Relaxed structures: P6/mmm YSi2(10-10) on Fm-3m NdN(100)

4 cells of YSi2(10-10) on 5 of NdN(100), with [1-210] along [01-3]; the film is strained by +2.3% and +0.0% in the plane and −0.7% along its normal. The learned potential PET-MAD placed the film on the substrate, for up to three pairs of terminations. DFT then relaxed up to 6 Å on each side of the interface, with the rest of the substrate held and the rest of the film rigid, and the same atoms of each slab alone.

The strained slab of P6/mmm YSi2(10-10) alone (32 Si and 16 Y atoms), relaxed in r2SCAN+rVV10:
48
Lattice="3.6376 7.2753 0 -7.2753 3.6376 0 0 0 25.92" pbc="T T F"
Si 1.184 3.857 6.675
Si -2.454 5.676 6.675
Si 3.003 7.494 6.675
Si -0.635 9.313 6.675
Y -1.546 2.948 7.772
Y -5.183 4.767 7.772
Y 0.273 6.586 7.772
Y -3.365 8.405 7.772
Si 1.181 3.858 8.928
Si -2.457 5.677 8.928
Si 2.999 7.496 8.928
Si -0.638 9.315 8.928
Si 0.277 2.036 10.11
Si -3.36 3.855 10.11
Si 2.096 5.674 10.11
Si -1.541 7.493 10.11
Y -0.633 4.765 11.308
Y -4.271 6.584 11.308
Y 1.185 8.402 11.308
Y -2.452 10.221 11.308
Si 0.276 2.037 12.381
Si -3.361 3.856 12.381
Si 2.095 5.675 12.381
Si -1.542 7.494 12.381
Si 1.184 3.856 13.543
Si -2.454 5.675 13.543
Si 3.003 7.494 13.543
Si -0.635 9.313 13.543
Y -1.544 2.946 14.65
Y -5.182 4.765 14.65
Y 0.275 6.583 14.65
Y -3.363 8.402 14.65
Si 1.189 3.852 15.848
Si -2.449 5.671 15.848
Si 3.008 7.49 15.848
Si -0.63 9.309 15.848
Si 0.273 2.039 17.039
Si -3.365 3.858 17.039
Si 2.092 5.677 17.039
Si -1.546 7.496 17.039
Y -0.633 4.766 18.229
Y -4.271 6.585 18.229
Y 1.185 8.403 18.229
Y -2.452 10.222 18.229
Si 0.275 2.033 19.312
Si -3.363 3.852 19.312
Si 2.094 5.67 19.312
Si -1.544 7.489 19.312
